Relaxed structures from a DFT study of Si on Hf's site next to Sn on Hf's site in HfO2 (P21/c)

They can include metastable forms, forms that only their symmetry keeps from distorting, and reference structures, such as a clean host or a free molecule. Many lattices were held, and may come from another functional. Learned potentials proposed many of the starting structures, and made any amorphous part.

A supercell with the defect (30 Hf, 64 O, 1 Si and 1 Sn atoms), relaxed in HSE06:
96
Lattice="1.7293 0 -10.4475 9.3624 0 5.2101 -5.1136 -10.3633 0.0068" pbc="T T T"
O -1.294 -8.688 -9.677
Hf 0.487 -2.475 -9.428
Hf -2.457 -10.135 -8.925
O -0.816 -6.109 -8.62
O 4.31 -0.928 -8.584
O 1.408 -4.182 -8.366
O 1.058 -9.114 -7.984
O 1.43 -6.696 -7.669
O 1.5 -1.514 -7.688
O -1.733 -9.477 -7.041
O 3.455 -4.102 -7.024
Hf 0.031 -5.463 -6.811
Hf 5.117 -0.185 -6.754
Hf 5.108 -5.381 -6.681
Hf 2.197 -8.011 -6.322
Hf 7.324 -2.803 -6.311
Sn 2.259 -2.649 -6.163
O -1.224 -6.859 -5.997
O 3.879 -6.844 -5.998
O 3.948 -1.621 -5.926
O 0.724 -3.871 -5.54
O 0.645 -9.09 -5.34
O 5.727 -9.085 -5.342
O 5.761 -3.911 -5.318
O 1.096 -6.415 -5.112
O 6.201 -6.431 -5.103
O 1.103 -1.204 -5.092
O 6.242 -1.248 -5.086
O 8.1 -3.506 -4.457
O -2.161 -8.668 -4.438
O 2.957 -8.65 -4.413
O 2.998 -3.464 -4.397
Hf -0.476 -2.359 -4.153
Hf 4.657 -7.565 -4.128
Hf -0.453 -7.541 -4.138
Hf 4.709 -2.341 -4.083
Hf -3.357 -10.106 -3.669
Hf 1.802 -10.142 -3.678
Hf 1.793 -4.978 -3.741
Hf 6.901 -4.966 -3.691
O -1.691 -6.104 -3.382
O 3.484 -6.072 -3.388
O 3.449 -0.901 -3.36
O 8.623 -0.899 -3.416
O 0.243 -3.869 -2.893
O 5.327 -9.071 -2.726
O 0.193 -9.027 -2.727
O 5.336 -3.856 -2.707
O 0.679 -6.504 -2.552
O 5.779 -6.531 -2.484
O 0.651 -1.338 -2.496
O 5.788 -1.334 -2.475
O 7.705 -4.255 -1.877
O -2.608 -9.467 -1.809
O 2.509 -9.483 -1.804
O 2.51 -4.304 -1.827
Hf 9.304 -0.222 -1.561
Hf -0.893 -5.406 -1.527
Hf 4.209 -5.402 -1.519
Hf 4.204 -0.233 -1.51
Hf 1.3 -2.828 -1.153
Hf 6.442 -7.992 -1.079
Hf 1.267 -7.944 -1.088
Hf 6.459 -2.835 -1.093
O 3.005 -6.868 -0.769
O -2.184 -6.823 -0.777
O 8.133 -1.69 -0.785
O 3.011 -1.714 -0.739
O -0.362 -3.739 -0.437
O -0.238 -9.141 -0.122
O 4.835 -9.059 -0.099
O 4.87 -3.923 -0.113
O 0.147 -6.503 -0.023
O 5.318 -6.436 0.126
O 5.341 -1.285 0.128
O 0.244 -1.226 0.125
O 2.037 -8.614 0.816
O 1.968 -3.498 0.838
O 7.213 -3.512 0.755
Hf -1.281 -7.522 1.067
Hf 3.719 -7.536 1.07
Hf 3.789 -2.366 1.1
Hf 0.889 -10.155 1.514
Hf 5.998 -4.962 1.519
O 7.714 -0.899 1.819
O 2.349 -5.863 1.862
Si 1.292 -4.572 1.885
O 4.436 -9.015 2.487
O 4.408 -3.854 2.488
O 4.768 -6.502 2.702
O 4.922 -1.355 2.721
O 1.655 -9.477 3.392
O 6.715 -4.299 3.364
Hf 8.463 -0.218 3.703
Hf 5.564 -7.985 4.14
O 7.257 -1.666 4.445

A supercell with the defect (30 Hf, 64 O, 1 Si and 1 Sn atoms), relaxed in PBEsol:
96
Lattice="1.7293 0 -10.4475 9.3624 0 5.2101 -5.1136 -10.3633 0.0068" pbc="T T T"
O -1.298 -8.67 -9.654
Hf 0.481 -2.459 -9.423
Hf -2.469 -10.131 -8.921
O -0.801 -6.092 -8.635
O 4.314 -0.915 -8.601
O 1.377 -4.149 -8.334
O 1.048 -9.089 -7.968
O 1.483 -6.657 -7.69
O 1.506 -1.488 -7.707
O -1.745 -9.499 -7.018
O 3.44 -4.17 -7.013
Hf 0.04 -5.458 -6.812
Hf 5.123 -0.188 -6.753
Hf 5.128 -5.392 -6.677
Hf 2.195 -8.008 -6.321
Hf 7.312 -2.806 -6.31
Sn 2.257 -2.669 -6.186
O -1.209 -6.878 -6.019
O 3.902 -6.87 -6.013
O 3.974 -1.66 -5.957
O 0.703 -3.874 -5.512
O 0.637 -9.092 -5.328
O 5.72 -9.091 -5.33
O 5.75 -3.918 -5.303
O 1.109 -6.415 -5.123
O 6.224 -6.433 -5.105
O 1.11 -1.199 -5.107
O 6.248 -1.243 -5.095
O -2.169 -8.648 -4.417
O 2.948 -8.629 -4.398
O 2.99 -3.452 -4.384
O 8.082 -3.48 -4.435
Hf -0.467 -2.355 -4.153
Hf 4.667 -7.56 -4.125
Hf -0.447 -7.537 -4.137
Hf 4.714 -2.34 -4.082
Hf -3.366 -10.103 -3.672
Hf 1.793 -10.133 -3.678
Hf 1.787 -4.972 -3.74
Hf 6.894 -4.96 -3.685
O -1.676 -6.081 -3.404
O 3.495 -6.055 -3.405
O 3.458 -0.884 -3.382
O 8.628 -0.878 -3.432
O 0.228 -3.872 -2.873
O 5.318 -9.058 -2.714
O 0.179 -9.026 -2.715
O 5.324 -3.852 -2.695
O 0.689 -6.508 -2.555
O 5.792 -6.526 -2.488
O 0.66 -1.342 -2.509
O 5.8 -1.332 -2.48
O 7.696 -4.27 -1.854
O -2.62 -9.491 -1.792
O 2.498 -9.489 -1.789
O 2.502 -4.318 -1.817
Hf 9.31 -0.218 -1.554
Hf -0.884 -5.403 -1.528
Hf 4.215 -5.405 -1.517
Hf 4.207 -0.238 -1.51
Hf 6.436 -7.994 -1.076
Hf 1.263 -7.948 -1.088
Hf 1.289 -2.837 -1.148
Hf 6.451 -2.834 -1.088
O -2.153 -6.852 -0.797
O 3.013 -6.883 -0.786
O 3.013 -1.733 -0.753
O 8.14 -1.703 -0.802
O -0.376 -3.746 -0.415
O -0.252 -9.134 -0.112
O 4.828 -9.063 -0.089
O 4.859 -3.926 -0.101
O 0.175 -6.467 -0.002
O 5.328 -6.435 0.121
O 5.344 -1.281 0.12
O 0.255 -1.227 0.111
O 2.029 -8.604 0.827
O 1.957 -3.511 0.846
O 7.202 -3.489 0.779
Hf -1.268 -7.513 1.068
Hf 3.716 -7.523 1.079
Hf 3.784 -2.371 1.101
Hf 0.881 -10.15 1.516
Hf 5.992 -4.959 1.522
O 2.389 -5.891 1.845
O 7.722 -0.877 1.8
Si 1.265 -4.624 1.874
O 4.424 -9.01 2.498
O 4.399 -3.85 2.503
O 4.8 -6.504 2.7
O 4.929 -1.352 2.71
O 1.645 -9.492 3.407
O 6.705 -4.32 3.39
Hf 8.472 -0.219 3.701
Hf 5.564 -7.992 4.143
O 7.26 -1.678 4.424

A supercell with the defect (30 Hf, 64 O, 1 Si and 1 Sn atoms), relaxed in RPBE:
96
Lattice="1.7293 0 -10.4475 9.3624 0 5.2101 -5.1136 -10.3633 0.0068" pbc="T T T"
O -1.31 -8.64 -9.617
Hf 0.477 -2.455 -9.417
Hf -2.472 -10.133 -8.917
O -0.777 -6.067 -8.662
O 4.328 -0.894 -8.629
O 1.341 -4.141 -8.317
O 1.033 -9.065 -7.955
O 1.554 -6.615 -7.714
O 1.522 -1.481 -7.717
O -1.771 -9.537 -6.978
O 3.387 -4.245 -6.995
Hf 0.053 -5.441 -6.82
Hf 5.13 -5.392 -6.682
Hf 5.122 -0.185 -6.749
Hf 2.197 -7.997 -6.321
Hf 7.307 -2.801 -6.305
Sn 2.257 -2.68 -6.203
O -1.179 -6.907 -6.054
O 3.93 -6.903 -6.038
O 4.003 -1.712 -6.002
O 0.685 -3.866 -5.507
O 0.624 -9.093 -5.319
O 5.71 -9.095 -5.32
O 5.731 -3.924 -5.293
O 1.128 -6.407 -5.136
O 6.248 -6.431 -5.108
O 1.131 -1.197 -5.118
O 6.258 -1.238 -5.099
O -2.187 -8.618 -4.381
O 2.925 -8.595 -4.365
O 2.967 -3.424 -4.362
O 8.057 -3.446 -4.397
Hf -0.46 -2.358 -4.157
Hf 4.671 -7.563 -4.123
Hf -0.442 -7.54 -4.139
Hf 4.713 -2.345 -4.084
Hf -3.37 -10.108 -3.671
Hf 1.79 -10.134 -3.673
Hf 1.789 -4.972 -3.74
Hf 6.891 -4.963 -3.678
O 8.645 -0.847 -3.455
O -1.651 -6.048 -3.437
O 3.521 -6.021 -3.436
O 3.477 -0.857 -3.411
O 0.213 -3.876 -2.865
O 0.161 -9.023 -2.705
O 5.306 -9.049 -2.704
O 5.31 -3.846 -2.684
O 0.708 -6.513 -2.557
O 5.81 -6.525 -2.491
O 0.674 -1.349 -2.516
O 5.815 -1.331 -2.482
O -2.644 -9.527 -1.757
O 2.479 -9.506 -1.756
O 2.486 -4.342 -1.793
O 7.681 -4.295 -1.819
Hf -0.876 -5.392 -1.529
Hf 4.218 -5.4 -1.515
Hf 4.208 -0.234 -1.507
Hf 9.316 -0.208 -1.549
Hf 6.438 -7.986 -1.069
Hf 1.267 -7.94 -1.081
Hf 1.284 -2.841 -1.138
Hf 6.448 -2.827 -1.08
O -2.103 -6.895 -0.833
O 3.035 -6.909 -0.811
O 3.025 -1.764 -0.775
O 8.157 -1.723 -0.828
O -0.392 -3.748 -0.401
O -0.265 -9.126 -0.104
O 4.815 -9.068 -0.079
O 4.843 -3.931 -0.089
O 0.214 -6.411 0.027
O 5.345 -6.433 0.118
O 5.348 -1.279 0.118
O 0.271 -1.226 0.105
O 7.181 -3.457 0.815
O 2.008 -8.58 0.86
O 1.924 -3.53 0.881
Hf -1.25 -7.504 1.069
Hf 3.714 -7.523 1.087
Hf 3.767 -2.387 1.102
Hf 0.878 -10.156 1.522
Hf 5.993 -4.964 1.529
O 2.407 -5.903 1.821
O 7.743 -0.845 1.769
Si 1.221 -4.686 1.873
O 4.41 -9.006 2.509
O 4.379 -3.849 2.515
O 4.825 -6.505 2.699
O 4.938 -1.354 2.705
O 1.624 -9.518 3.439
O 6.682 -4.352 3.428
Hf 8.475 -0.215 3.7
Hf 5.57 -7.989 4.15
O 7.269 -1.694 4.399

A supercell with the defect (30 Hf, 64 O, 1 Si and 1 Sn atoms), relaxed in r2SCAN:
96
Lattice="1.7293 0 -10.4475 9.3624 0 5.2101 -5.1136 -10.3633 0.0068" pbc="T T T"
O -1.303 -8.675 -9.657
Hf 0.485 -2.47 -9.423
Hf -2.466 -10.138 -8.921
O -0.805 -6.096 -8.636
O 4.315 -0.92 -8.599
O 1.395 -4.173 -8.351
O 1.048 -9.103 -7.976
O 1.46 -6.679 -7.681
O 1.51 -1.502 -7.701
O -1.745 -9.496 -7.02
O 3.442 -4.138 -7.015
Hf 0.04 -5.456 -6.816
Hf 5.121 -0.185 -6.753
Hf 5.117 -5.384 -6.678
Hf 2.195 -8.008 -6.321
Hf 7.317 -2.801 -6.31
Sn 2.259 -2.657 -6.172
O -1.211 -6.873 -6.016
O 3.894 -6.861 -6.013
O 3.967 -1.647 -5.949
O 0.71 -3.869 -5.528
O 0.635 -9.092 -5.331
O 5.716 -9.089 -5.333
O 5.75 -3.915 -5.307
O 1.109 -6.414 -5.121
O 6.217 -6.432 -5.106
O 1.115 -1.202 -5.103
O 6.252 -1.245 -5.093
O -2.17 -8.652 -4.419
O 2.947 -8.633 -4.396
O 2.989 -3.453 -4.385
O 8.087 -3.488 -4.438
Hf -0.47 -2.361 -4.155
Hf 4.663 -7.566 -4.125
Hf -0.449 -7.541 -4.139
Hf 4.713 -2.342 -4.083
Hf -3.364 -10.106 -3.671
Hf 1.796 -10.141 -3.678
Hf 1.79 -4.978 -3.741
Hf 6.896 -4.966 -3.687
O -1.679 -6.087 -3.401
O 3.496 -6.057 -3.404
O 3.457 -0.886 -3.379
O 8.631 -0.883 -3.431
O 0.23 -3.874 -2.883
O 5.317 -9.064 -2.717
O 0.18 -9.027 -2.719
O 5.325 -3.853 -2.698
O 0.691 -6.507 -2.555
O 5.791 -6.528 -2.488
O 0.661 -1.341 -2.506
O 5.8 -1.332 -2.48
O 7.697 -4.267 -1.859
O -2.621 -9.486 -1.793
O 2.499 -9.491 -1.787
O 2.502 -4.315 -1.815
Hf 9.31 -0.216 -1.556
Hf -0.886 -5.402 -1.528
Hf 4.213 -5.401 -1.517
Hf 4.207 -0.231 -1.512
Hf 6.438 -7.989 -1.076
Hf 1.265 -7.943 -1.087
Hf 1.295 -2.83 -1.15
Hf 6.454 -2.831 -1.09
O 3.013 -6.879 -0.783
O -2.163 -6.846 -0.797
O 3.017 -1.728 -0.753
O 8.142 -1.702 -0.801
O -0.37 -3.744 -0.424
O -0.251 -9.137 -0.115
O 4.825 -9.062 -0.091
O 4.858 -3.925 -0.104
O 0.165 -6.482 -0.012
O 5.328 -6.436 0.123
O 5.349 -1.283 0.12
O 0.256 -1.228 0.115
O 2.026 -8.603 0.831
O 1.958 -3.501 0.849
O 7.203 -3.495 0.774
Hf -1.274 -7.521 1.067
Hf 3.714 -7.528 1.078
Hf 3.788 -2.371 1.099
Hf 0.884 -10.156 1.515
Hf 5.994 -4.964 1.522
O 2.363 -5.873 1.848
O 7.723 -0.882 1.801
Si 1.281 -4.593 1.883
O 4.423 -9.011 2.495
O 4.397 -3.851 2.499
O 4.787 -6.501 2.699
O 4.932 -1.354 2.713
O 1.645 -9.491 3.408
O 6.705 -4.316 3.385
Hf 8.469 -0.216 3.702
Hf 5.562 -7.987 4.142
O 7.263 -1.677 4.428
